Relaxed structures from a DFT study of interstitial O at the coincidence interface of Al3Sc(111) with Ti-terminated TiN(111)

They can include metastable forms and reference structures, such as a clean host or a free molecule. Learned potentials proposed many of the starting structures, and made any amorphous part.

A periodic cell (Al54N36OSc18Ti48), relaxed in r2SCAN with the first 36 atoms held:
157
Lattice="8.6688 5.0049 0 -8.6688 5.0049 0 0 0 23.9776" pbc="T T T"
N -1.446 0.846 19.349
N 1.444 0.838 19.344
N -2.883 3.336 19.349
N -0.008 3.336 19.349
N 2.896 3.336 19.349
N 5.771 3.336 19.349
N -1.446 5.843 19.344
N 4.334 5.843 19.344
N -4.335 5.851 19.349
N 1.444 5.851 19.349
N 0.007 8.341 19.349
N 2.882 8.341 19.349
Ti 0.006 0.008 20.512
Ti 1.444 2.498 20.512
Ti -5.787 5.013 20.512
Ti -2.884 5.012 20.512
Ti -0.008 5.012 20.512
Ti 2.896 5.012 20.512
Ti 5.772 5.012 20.512
Ti -1.446 7.503 20.512
Ti 4.334 7.503 20.512
Ti -1.446 2.506 20.576
Ti 4.334 2.506 20.576
Ti 1.444 7.511 20.576
Al 0.046 1.645 22.808
Al 2.842 1.645 22.808
Al -7.225 4.228 22.808
Al -1.446 4.228 22.808
Al 4.334 4.228 22.808
Al -2.844 6.65 22.808
Al -0.047 6.65 22.808
Al 5.732 6.65 22.808
Al 2.936 6.65 22.808
Sc -4.335 4.174 23
Sc 1.444 4.174 23
Sc 7.223 4.174 23
Al 0.017 0.015 1.298
Sc -1.446 2.507 1.276
Al 1.444 2.484 1.298
Sc 4.336 2.506 1.277
Al -5.797 5.019 1.298
Al -2.873 5.02 1.29
Al -0.018 5.019 1.291
Al 2.907 5.019 1.291
Al 5.761 5.02 1.291
Al -1.445 7.489 1.29
Sc 1.445 7.509 1.277
Al 4.333 7.489 1.29
Sc -1.446 5.844 3.633
Sc 4.333 5.844 3.634
Al -1.447 0.846 3.662
Sc 1.444 0.838 3.663
Al -2.891 3.341 3.657
Al -0.007 3.339 3.663
Al 2.894 3.339 3.663
Al 5.777 3.342 3.657
Al 1.444 5.845 3.657
Al -4.335 5.851 3.663
Al 0.003 8.342 3.663
Al 2.883 8.342 3.664
Al -2.898 1.681 6.002
Al -0.031 1.691 6.015
Al 2.917 1.69 6.015
Sc -4.346 4.182 6.045
Al -1.456 4.179 6.002
Sc 1.442 4.166 6.045
Al 4.341 4.179 6.002
Sc 7.23 4.183 6.045
Al -2.888 6.686 6.003
Al 0.001 6.671 6.003
Al 2.883 6.671 6.003
Al 1.441 9.148 6.015
Al -4.345 2.509 8.389
Sc -1.523 2.553 8.392
Sc 4.405 2.553 8.393
Al 1.443 2.659 8.433
Al -5.653 4.939 8.434
Al 8.536 4.937 8.434
Al -2.895 5.02 8.387
Al -0.008 5.006 8.387
Al 2.891 5.007 8.389
Al 5.778 5.02 8.387
Sc 1.441 7.43 8.395
Al -1.441 7.514 8.389
O 1.441 0.842 8.679
Sc -1.447 5.846 10.677
Sc 4.332 5.846 10.678
Sc 1.442 0.841 10.751
Al -5.753 3.364 10.861
Al -2.949 3.376 10.867
Al 0.029 3.357 10.86
Al 2.856 3.357 10.86
Al 5.834 3.376 10.868
Al -4.34 5.811 10.861
Al 1.442 5.78 10.869
Al 7.225 5.811 10.861
Al -0.03 8.368 10.86
Ti -1.45 2.509 13.107
Ti 4.336 2.51 13.107
Ti 1.443 7.509 13.108
Ti -4.338 2.516 13.164
Ti 1.444 2.516 13.188
Ti -5.774 5.006 13.189
Ti -2.9 5.008 13.164
Ti 0.005 5.003 13.164
Ti 2.883 5.003 13.165
Ti 5.787 5.008 13.164
Ti 8.661 5.006 13.188
Ti -1.443 7.521 13.164
N -2.886 1.678 14.332
N -0.01 1.678 14.341
N 2.897 1.679 14.34
N -4.334 4.175 14.339
N -1.448 4.169 14.331
N 1.444 4.177 14.339
N 4.335 4.169 14.331
N 7.222 4.174 14.339
N -2.895 6.683 14.332
N 0.005 6.679 14.332
N 2.882 6.68 14.332
N 1.444 9.17 14.34
Ti -1.446 0.837 15.566
Ti 1.444 0.838 15.572
Ti -5.778 3.341 15.567
Ti -2.893 3.342 15.562
Ti 0 3.342 15.567
Ti 2.888 3.342 15.567
Ti 5.781 3.342 15.562
Ti -4.334 5.842 15.567
Ti -1.446 5.843 15.557
Ti 1.444 5.841 15.562
Ti 4.334 5.843 15.558
Ti -0.003 8.346 15.568
N -0.002 0.004 16.844
N -4.335 2.506 16.841
N -1.447 2.507 16.842
N 1.444 2.508 16.844
N 4.334 2.507 16.842
N -5.779 5.008 16.843
N -2.889 5.009 16.841
N -0.001 5.01 16.841
N 2.889 5.01 16.841
N 5.777 5.009 16.841
N -1.447 7.511 16.841
N 1.444 7.511 16.842
Ti -2.893 1.672 18.118
Ti 0.001 1.672 18.119
Ti 2.887 1.672 18.12
Ti -7.225 4.177 18.12
Ti -4.335 4.175 18.121
Ti -1.447 4.178 18.118
Ti 1.444 4.176 18.122
Ti 4.333 4.178 18.118
Ti 7.223 4.175 18.122
Ti -2.888 6.677 18.117
Ti -0.003 6.676 18.118
Ti 2.891 6.677 18.118

A slab (Al54N36OSc18Ti48, net moment 6.2 μB), relaxed in r2SCAN with the first 36 atoms held:
157
Lattice="8.6688 5.0049 0 -8.6688 5.0049 0 0 0 34.71" pbc="T T F"
N -1.446 0.846 12.681
N 1.444 0.838 12.676
N -2.883 3.336 12.681
N -0.008 3.336 12.681
N 2.896 3.336 12.681
N 5.771 3.336 12.681
N -1.446 5.843 12.676
N 4.333 5.843 12.676
N -4.336 5.851 12.681
N 1.444 5.851 12.681
N 0.006 8.341 12.681
N 2.881 8.341 12.681
Ti 0.006 0.007 13.844
Ti 1.444 2.498 13.844
Ti -5.787 5.012 13.844
Ti -2.884 5.012 13.844
Ti -0.008 5.012 13.844
Ti 2.895 5.012 13.844
Ti 5.772 5.012 13.844
Ti -1.446 7.503 13.844
Ti 4.333 7.503 13.844
Ti -1.446 2.506 13.908
Ti 4.334 2.506 13.908
Ti 1.444 7.511 13.908
Al 0.046 1.645 16.14
Al 2.842 1.645 16.14
Al -7.225 4.228 16.14
Al -1.446 4.228 16.14
Al 4.334 4.228 16.14
Al -2.844 6.65 16.14
Al -0.048 6.65 16.14
Al 5.732 6.65 16.14
Al 2.935 6.65 16.14
Sc -4.336 4.174 16.332
Sc 1.444 4.174 16.332
Sc 7.223 4.174 16.332
O 1.444 0.837 5.345
Ti 0.035 0.023 6.431
Ti 1.444 2.464 6.431
Ti -5.814 5.028 6.432
Ti -4.348 2.52 6.509
Ti -1.467 2.517 6.522
Ti 4.356 2.517 6.522
Ti -2.91 5.011 6.509
Ti 0.007 4.988 6.508
Ti 2.882 4.988 6.508
Ti 5.799 5.01 6.509
Ti -1.431 7.525 6.508
Ti 1.445 7.485 6.522
N -2.895 1.671 7.669
N -0.002 1.672 7.651
N 2.89 1.672 7.651
N -7.225 4.173 7.651
N -4.331 4.171 7.665
N -1.448 4.178 7.669
N 1.444 4.179 7.665
N 4.336 4.178 7.669
N 7.219 4.171 7.665
N -2.885 6.676 7.669
N -0.004 6.672 7.669
N 2.892 6.672 7.67
Ti 1.444 0.837 8.873
Ti -5.771 3.344 8.894
Ti -2.887 3.338 8.9
Ti 0.007 3.345 8.893
Ti 2.881 3.345 8.893
Ti 5.775 3.338 8.9
Ti -4.334 5.832 8.893
Ti -1.446 5.842 8.894
Ti 1.444 5.846 8.9
Ti 4.334 5.842 8.894
Ti 7.222 5.832 8.893
Ti -0.01 8.349 8.893
N 0 0.004 10.171
N -4.337 2.507 10.175
N -1.442 2.504 10.176
N 1.444 2.505 10.171
N 4.33 2.504 10.176
N -5.781 5.009 10.171
N -2.892 5.009 10.175
N 0 5.006 10.175
N 2.888 5.006 10.175
N 5.78 5.008 10.175
N -1.444 7.512 10.175
N 1.444 7.515 10.176
Ti 0 1.671 11.447
Ti 2.887 1.671 11.447
Ti -7.225 4.176 11.447
Ti -2.891 1.672 11.451
Ti -4.336 4.175 11.454
Ti -1.446 4.175 11.451
Ti 1.444 4.174 11.453
Ti 4.334 4.175 11.451
Ti 7.223 4.175 11.453
Ti -2.89 6.677 11.451
Ti -0.001 6.676 11.451
Ti 2.889 6.676 11.451
Al 0.016 0.017 18.609
Sc -1.446 2.507 18.591
Al 1.443 2.484 18.608
Sc 4.333 2.507 18.591
Al -5.798 5.021 18.611
Al -2.873 5.022 18.609
Al -0.019 5.021 18.61
Al 2.906 5.022 18.609
Al 5.761 5.021 18.611
Al -1.447 7.489 18.608
Sc 1.443 7.512 18.591
Al 4.332 7.489 18.608
Al -1.448 0.847 20.984
Sc 1.442 0.842 20.964
Al -5.787 3.342 20.985
Al -2.89 3.343 20.985
Al -0.007 3.342 20.985
Al 2.889 3.343 20.985
Al 5.772 3.342 20.985
Sc -1.448 5.847 20.964
Sc 4.331 5.847 20.964
Al -4.338 5.852 20.984
Al 1.442 5.852 20.984
Al 0 8.348 20.985
Al -2.894 1.679 23.346
Al -0.004 1.679 23.347
Al 2.885 1.679 23.346
Al -7.229 4.182 23.348
Al -1.45 4.182 23.348
Al 4.329 4.182 23.348
Al -2.894 6.684 23.347
Al -0.004 6.684 23.346
Al 2.885 6.684 23.347
Sc -4.34 4.183 23.356
Sc 1.439 4.183 23.356
Sc 7.219 4.183 23.356
Al -4.342 2.549 25.749
Sc -1.453 2.518 25.686
Al 1.438 2.549 25.749
Sc 4.326 2.517 25.686
Sc 1.437 7.523 25.686
Al -1.452 7.554 25.749
Al -5.762 5.005 25.751
Al -2.922 5.004 25.752
Al 0.017 5.005 25.751
Al 2.857 5.004 25.752
Al 5.796 5.005 25.751
Al 8.636 5.004 25.752
Sc 1.435 0.854 28.036
Sc -1.454 5.859 28.036
Sc 4.325 5.859 28.035
Al -5.762 3.371 28.204
Al -2.926 3.371 28.2
Al 0.017 3.371 28.204
Al 2.854 3.371 28.2
Al 5.796 3.371 28.204
Al -4.343 5.83 28.204
Al 1.436 5.829 28.204
Al 7.215 5.83 28.204
Al -0.036 8.376 28.199

A slab (Al54N36OSc18Ti48, net moment 7.1 μB), relaxed in r2SCAN with the first 36 atoms held:
157
Lattice="8.6688 5.0049 0 -8.6688 5.0049 0 0 0 34.71" pbc="T T F"
N -1.446 0.846 12.681
N 1.444 0.838 12.676
N -2.883 3.336 12.681
N -0.008 3.336 12.681
N 2.896 3.336 12.681
N 5.771 3.336 12.681
N -1.446 5.843 12.676
N 4.333 5.843 12.676
N -4.336 5.851 12.681
N 1.444 5.851 12.681
N 0.006 8.341 12.681
N 2.881 8.341 12.681
Ti 0.006 0.007 13.844
Ti 1.444 2.498 13.844
Ti -5.787 5.012 13.844
Ti -2.884 5.012 13.844
Ti -0.008 5.012 13.844
Ti 2.895 5.012 13.844
Ti 5.772 5.012 13.844
Ti -1.446 7.503 13.844
Ti 4.333 7.503 13.844
Ti -1.446 2.506 13.908
Ti 4.334 2.506 13.908
Ti 1.444 7.511 13.908
Al 0.046 1.645 16.14
Al 2.842 1.645 16.14
Al -7.225 4.228 16.14
Al -1.446 4.228 16.14
Al 4.334 4.228 16.14
Al -2.844 6.65 16.14
Al -0.048 6.65 16.14
Al 5.732 6.65 16.14
Al 2.935 6.65 16.14
Sc -4.336 4.174 16.332
Sc 1.444 4.174 16.332
Sc 7.223 4.174 16.332
O 7.224 4.172 5.295
Ti 5.84 4.972 6.44
Ti 8.607 4.972 6.44
Ti -1.445 7.58 6.44
Ti -4.319 2.493 6.501
Ti -1.445 2.519 6.517
Ti 1.429 2.493 6.501
Ti 4.322 2.497 6.517
Ti -5.797 4.999 6.501
Ti -2.888 5.026 6.501
Ti -0.003 5.026 6.501
Ti 2.907 5 6.502
Ti 1.456 7.502 6.517
N -4.335 4.174 7.648
N 1.444 4.174 7.648
N -2.884 1.668 7.66
N -0.007 1.668 7.66
N 2.881 1.667 7.659
N -1.445 4.183 7.659
N 4.34 4.17 7.66
N -2.89 6.684 7.66
N -0.001 6.684 7.66
N 2.897 6.672 7.659
N 1.438 9.175 7.66
N 7.223 4.174 7.771
Ti 1.434 0.831 8.879
Ti -1.446 0.86 8.905
Ti -5.768 3.333 8.891
Ti 2.877 3.333 8.891
Ti 5.759 3.329 8.905
Ti -2.891 3.353 8.891
Ti 0 3.353 8.891
Ti -4.347 5.835 8.891
Ti 1.455 5.835 8.891
Ti 4.344 5.836 8.88
Ti -1.445 5.854 8.879
Ti 0.019 8.333 8.905
N -0.001 0.003 10.176
N -4.332 2.506 10.172
N -1.446 2.51 10.176
N 1.441 2.506 10.172
N 4.33 2.503 10.176
N -5.782 5.005 10.172
N -2.892 5.011 10.172
N 0.001 5.011 10.171
N 2.89 5.005 10.171
N 5.778 5.008 10.176
N -1.446 7.511 10.176
N 1.448 7.509 10.176
Ti 2.889 1.672 11.449
Ti -1.446 4.175 11.449
Ti 2.888 6.677 11.449
Ti -2.895 1.672 11.453
Ti 0.003 1.672 11.453
Ti -7.224 4.178 11.453
Ti -4.336 4.175 11.454
Ti 1.444 4.175 11.453
Ti 4.332 4.178 11.453
Ti 7.223 4.175 11.451
Ti -2.889 6.674 11.453
Ti -0.003 6.674 11.453
Al 0.016 0.017 18.61
Sc -1.446 2.507 18.591
Al 1.443 2.484 18.608
Sc 4.333 2.507 18.591
Al -5.798 5.021 18.611
Al -2.874 5.022 18.609
Al -0.019 5.021 18.611
Al 2.906 5.022 18.61
Al 5.761 5.021 18.611
Al -1.447 7.489 18.608
Sc 1.443 7.512 18.591
Al 4.332 7.489 18.608
Al -1.448 0.847 20.985
Sc 1.442 0.842 20.965
Al -5.787 3.342 20.985
Al -2.89 3.343 20.985
Al -0.007 3.342 20.985
Al 2.889 3.343 20.985
Al 5.772 3.342 20.985
Sc -1.448 5.847 20.964
Sc 4.331 5.847 20.964
Al -4.338 5.852 20.984
Al 1.442 5.852 20.985
Al -0.001 8.348 20.985
Al -2.894 1.679 23.346
Al -0.004 1.679 23.347
Al 2.885 1.679 23.346
Al -7.229 4.182 23.348
Al -1.45 4.182 23.348
Al 4.329 4.182 23.348
Al -2.894 6.684 23.347
Al -0.005 6.684 23.346
Al 2.885 6.684 23.347
Sc -4.34 4.183 23.356
Sc 1.439 4.183 23.356
Sc 7.219 4.183 23.356
Al -4.342 2.549 25.749
Sc -1.453 2.518 25.686
Al 1.437 2.549 25.75
Sc 4.326 2.518 25.686
Sc 1.437 7.523 25.686
Al -1.452 7.554 25.749
Al -5.762 5.005 25.752
Al -2.922 5.004 25.752
Al 0.017 5.005 25.751
Al 2.857 5.004 25.752
Al 5.796 5.005 25.751
Al 8.636 5.004 25.752
Sc 1.435 0.854 28.037
Sc -1.454 5.859 28.036
Sc 4.325 5.859 28.036
Al -5.762 3.371 28.204
Al -2.926 3.371 28.2
Al 0.017 3.371 28.204
Al 2.854 3.371 28.2
Al 5.796 3.371 28.204
Al -4.344 5.83 28.204
Al 1.436 5.829 28.204
Al 7.215 5.83 28.204
Al -0.036 8.376 28.2

A slab (Al54N36OSc18Ti48, net moment 7.5 μB), relaxed in r2SCAN with the first 36 atoms held:
157
Lattice="8.6688 5.0049 0 -8.6688 5.0049 0 0 0 34.71" pbc="T T F"
N -1.446 0.846 12.681
N 1.444 0.838 12.676
N -2.883 3.336 12.681
N -0.008 3.336 12.681
N 2.896 3.336 12.681
N 5.771 3.336 12.681
N -1.446 5.843 12.676
N 4.333 5.843 12.676
N -4.336 5.851 12.681
N 1.444 5.851 12.681
N 0.006 8.341 12.681
N 2.881 8.341 12.681
Ti 0.006 0.007 13.844
Ti 1.444 2.498 13.844
Ti -5.787 5.012 13.844
Ti -2.884 5.012 13.844
Ti -0.008 5.012 13.844
Ti 2.895 5.012 13.844
Ti 5.772 5.012 13.844
Ti -1.446 7.503 13.844
Ti 4.333 7.503 13.844
Ti -1.446 2.506 13.908
Ti 4.334 2.506 13.908
Ti 1.444 7.511 13.908
Al 0.046 1.645 16.14
Al 2.842 1.645 16.14
Al -7.225 4.228 16.14
Al -1.446 4.228 16.14
Al 4.334 4.228 16.14
Al -2.844 6.65 16.14
Al -0.048 6.65 16.14
Al 5.732 6.65 16.14
Al 2.935 6.65 16.14
Sc -4.336 4.174 16.332
Sc 1.444 4.174 16.332
Sc 7.223 4.174 16.332
Ti 0 0.002 6.499
Ti -4.335 2.505 6.499
Ti -1.445 2.505 6.501
Ti 1.445 2.505 6.499
Ti 4.334 2.505 6.501
Ti -5.78 5.007 6.499
Ti -2.89 5.007 6.499
Ti 0 5.007 6.499
Ti 2.889 5.007 6.499
Ti 5.779 5.007 6.499
Ti -1.445 7.51 6.499
Ti 1.445 7.51 6.501
N -2.89 1.672 7.662
N -0.001 1.672 7.663
N 2.889 1.672 7.662
N -7.225 4.174 7.662
N -4.335 4.174 7.662
N -1.446 4.174 7.662
N 1.444 4.174 7.662
N 4.334 4.174 7.662
N 7.223 4.174 7.662
N -2.89 6.676 7.663
N -0.001 6.677 7.662
N 2.889 6.676 7.663
Ti -1.446 0.837 8.893
Ti 1.444 0.837 8.891
Ti -5.78 3.34 8.893
Ti -2.891 3.34 8.893
Ti 0 3.34 8.893
Ti 2.888 3.34 8.893
Ti 5.779 3.34 8.893
Ti -4.335 5.842 8.893
Ti -1.445 5.842 8.891
Ti 1.444 5.842 8.893
Ti 4.334 5.842 8.891
Ti -0.001 8.345 8.893
N -0.002 0.003 10.173
N -4.335 2.507 10.173
N -1.446 2.506 10.175
N 1.444 2.507 10.173
N 4.334 2.506 10.175
N -5.779 5.008 10.173
N -2.891 5.008 10.173
N 0 5.008 10.173
N 2.888 5.008 10.173
N 5.779 5.008 10.173
N -1.446 7.512 10.173
N 1.444 7.511 10.175
Ti -2.892 1.671 11.452
Ti 0 1.671 11.452
Ti 2.887 1.671 11.452
Ti -7.225 4.176 11.452
Ti -4.336 4.175 11.453
Ti -1.446 4.176 11.451
Ti 1.444 4.175 11.453
Ti 4.333 4.176 11.452
Ti 7.223 4.175 11.453
Ti -2.889 6.676 11.451
Ti -0.002 6.676 11.452
Ti 2.89 6.676 11.451
Al 0.014 0.015 18.611
Sc -1.446 2.507 18.591
Al 1.442 2.483 18.607
Sc 4.332 2.506 18.593
Al -5.799 5.02 18.61
Al -2.874 5.021 18.609
Al -0.019 5.02 18.609
Al 2.906 5.021 18.609
Al 5.761 5.02 18.611
Al -1.446 7.488 18.608
Sc 1.443 7.511 18.59
Al 4.332 7.488 18.608
Al -1.448 0.844 20.984
Sc 1.441 0.841 20.967
Al -5.786 3.342 20.982
Al -2.89 3.343 20.983
Al -0.006 3.341 20.983
Al 2.889 3.341 20.986
Al 5.774 3.342 20.98
Sc -1.448 5.846 20.964
Al 1.444 5.85 20.983
Sc 4.332 5.846 20.964
Al -4.338 5.85 20.985
Al -0.001 8.346 20.984
Al -2.895 1.68 23.341
Al -1.451 4.18 23.342
Al 4.33 4.179 23.338
Al -2.895 6.683 23.339
Al -0.002 6.679 23.34
Al 2.883 6.681 23.341
Al -0.004 1.674 23.352
Al 2.88 1.675 23.352
Al -7.233 4.18 23.352
Sc -4.347 4.184 23.358
Sc 1.438 4.172 23.359
Sc 7.22 4.181 23.355
Al -4.357 2.544 25.737
Sc -1.481 2.528 25.68
Sc 4.351 2.529 25.68
Al -2.922 5.017 25.717
Al 0.008 4.99 25.74
Al 2.868 4.992 25.718
Al 5.809 5.015 25.738
Sc 1.436 7.487 25.681
Al -1.434 7.553 25.737
Al 1.439 2.537 25.788
Al -5.767 5.007 25.793
Al 8.644 5.004 25.771
Sc 4.324 5.835 28.006
Sc -1.47 5.863 28.009
Sc 1.465 0.867 28.141
Al 5.858 3.4 28.126
Al -2.966 3.382 28.222
Al -0.067 3.37 28.153
Al 1.428 5.784 28.223
Al 7.204 5.841 28.231
Al 2.875 8.299 28.15
Al -0.027 8.353 28.226
Al 2.875 3.413 28.27
Al -4.29 5.824 28.268
O 3.036 1.774 29.048

A slab (Al54N36OSc18Ti48, net moment 7.5 μB), relaxed in r2SCAN with the first 36 atoms held:
157
Lattice="8.6688 5.0049 0 -8.6688 5.0049 0 0 0 34.71" pbc="T T F"
N -1.446 0.846 12.681
N 1.444 0.838 12.676
N -2.883 3.336 12.681
N -0.008 3.336 12.681
N 2.896 3.336 12.681
N 5.771 3.336 12.681
N -1.446 5.843 12.676
N 4.333 5.843 12.676
N -4.336 5.851 12.681
N 1.444 5.851 12.681
N 0.006 8.341 12.681
N 2.881 8.341 12.681
Ti 0.006 0.007 13.844
Ti 1.444 2.498 13.844
Ti -5.787 5.012 13.844
Ti -2.884 5.012 13.844
Ti -0.008 5.012 13.844
Ti 2.895 5.012 13.844
Ti 5.772 5.012 13.844
Ti -1.446 7.503 13.844
Ti 4.333 7.503 13.844
Ti -1.446 2.506 13.908
Ti 4.334 2.506 13.908
Ti 1.444 7.511 13.908
Al 0.046 1.645 16.14
Al 2.842 1.645 16.14
Al -7.225 4.228 16.14
Al -1.446 4.228 16.14
Al 4.334 4.228 16.14
Al -2.844 6.65 16.14
Al -0.048 6.65 16.14
Al 5.732 6.65 16.14
Al 2.935 6.65 16.14
Sc -4.336 4.174 16.332
Sc 1.444 4.174 16.332
Sc 7.223 4.174 16.332
Ti 0 0.002 6.499
Ti -4.335 2.505 6.499
Ti -1.445 2.505 6.501
Ti 1.445 2.505 6.499
Ti 4.334 2.505 6.501
Ti -5.78 5.007 6.499
Ti -2.89 5.007 6.499
Ti 0 5.007 6.499
Ti 2.889 5.007 6.499
Ti 5.779 5.007 6.499
Ti -1.445 7.51 6.499
Ti 1.445 7.51 6.501
N -2.89 1.672 7.663
N -0.001 1.672 7.662
N 2.889 1.672 7.662
N -7.225 4.174 7.662
N -4.335 4.174 7.662
N -1.446 4.174 7.662
N 1.444 4.174 7.662
N 4.334 4.174 7.662
N 7.223 4.174 7.662
N -2.89 6.676 7.663
N -0.001 6.677 7.662
N 2.889 6.676 7.663
Ti -1.446 0.837 8.893
Ti 1.444 0.837 8.891
Ti -5.78 3.34 8.893
Ti -2.891 3.34 8.893
Ti 0 3.34 8.893
Ti 2.888 3.34 8.893
Ti 5.779 3.34 8.893
Ti -4.335 5.842 8.893
Ti -1.445 5.842 8.891
Ti 1.444 5.842 8.893
Ti 4.334 5.842 8.891
Ti -0.001 8.345 8.893
N -0.002 0.003 10.173
N -4.335 2.507 10.173
N -1.446 2.506 10.175
N 1.444 2.507 10.173
N 4.334 2.506 10.175
N -5.779 5.008 10.173
N -2.891 5.008 10.173
N 0 5.008 10.173
N 2.888 5.008 10.173
N 5.779 5.008 10.173
N -1.446 7.512 10.173
N 1.444 7.511 10.175
Ti -2.892 1.671 11.452
Ti 0 1.671 11.452
Ti 2.887 1.671 11.452
Ti -7.225 4.176 11.452
Ti -4.336 4.175 11.453
Ti -1.446 4.176 11.452
Ti 1.444 4.175 11.453
Ti 4.333 4.176 11.452
Ti 7.223 4.175 11.453
Ti -2.889 6.676 11.452
Ti -0.002 6.676 11.452
Ti 2.89 6.676 11.451
Al 0.016 0.016 18.607
Sc -1.445 2.507 18.593
Al 1.443 2.486 18.609
Sc 4.332 2.506 18.593
Al -5.797 5.02 18.609
Al -2.873 5.02 18.61
Al -0.019 5.022 18.609
Al 2.907 5.023 18.608
Al 5.76 5.019 18.611
Al -1.447 7.489 18.609
Sc 1.444 7.512 18.59
Al 4.333 7.489 18.609
Al -1.448 0.843 20.98
Sc 1.442 0.839 20.963
Al -5.783 3.34 20.983
Al -2.886 3.341 20.984
Al -0.004 3.341 20.981
Al 2.888 3.341 20.98
Al 5.769 3.341 20.985
Al -4.336 5.849 20.979
Sc -1.45 5.845 20.966
Sc 4.333 5.846 20.967
Al 1.442 5.856 20.982
Al -0.003 8.345 20.983
Al -0.005 1.674 23.339
Al 2.888 1.674 23.339
Al -7.228 4.179 23.347
Sc -4.329 4.176 23.346
Sc 1.44 4.19 23.341
Sc 7.211 4.176 23.347
Al -0.007 6.689 23.347
Al 2.889 6.689 23.348
Al -2.886 1.676 23.355
Al -1.443 4.176 23.351
Al 4.324 4.178 23.351
Al -2.9 6.681 23.358
Al 1.439 2.51 25.646
Sc -1.42 2.502 25.721
Sc 4.296 2.503 25.722
Al -4.33 2.555 25.746
Al -5.757 4.988 25.729
Al -2.897 4.994 25.744
Al 0.029 5.013 25.746
Al 2.846 5.011 25.746
Al 5.773 4.994 25.742
Al 8.633 4.987 25.73
Sc 1.438 7.53 25.691
Al -1.463 7.56 25.747
Sc 1.436 0.92 28.05
Sc -1.438 5.885 28.029
Sc 4.309 5.884 28.027
Al -4.289 5.759 28.115
Al 7.162 5.757 28.115
Al -5.755 3.385 28.237
Al -2.891 3.368 28.243
Al 5.763 3.369 28.247
Al 1.436 5.956 28.23
Al -0.041 8.39 28.234
Al -0.047 3.495 28.257
Al 2.918 3.494 28.252
O 1.436 2.723 28.973
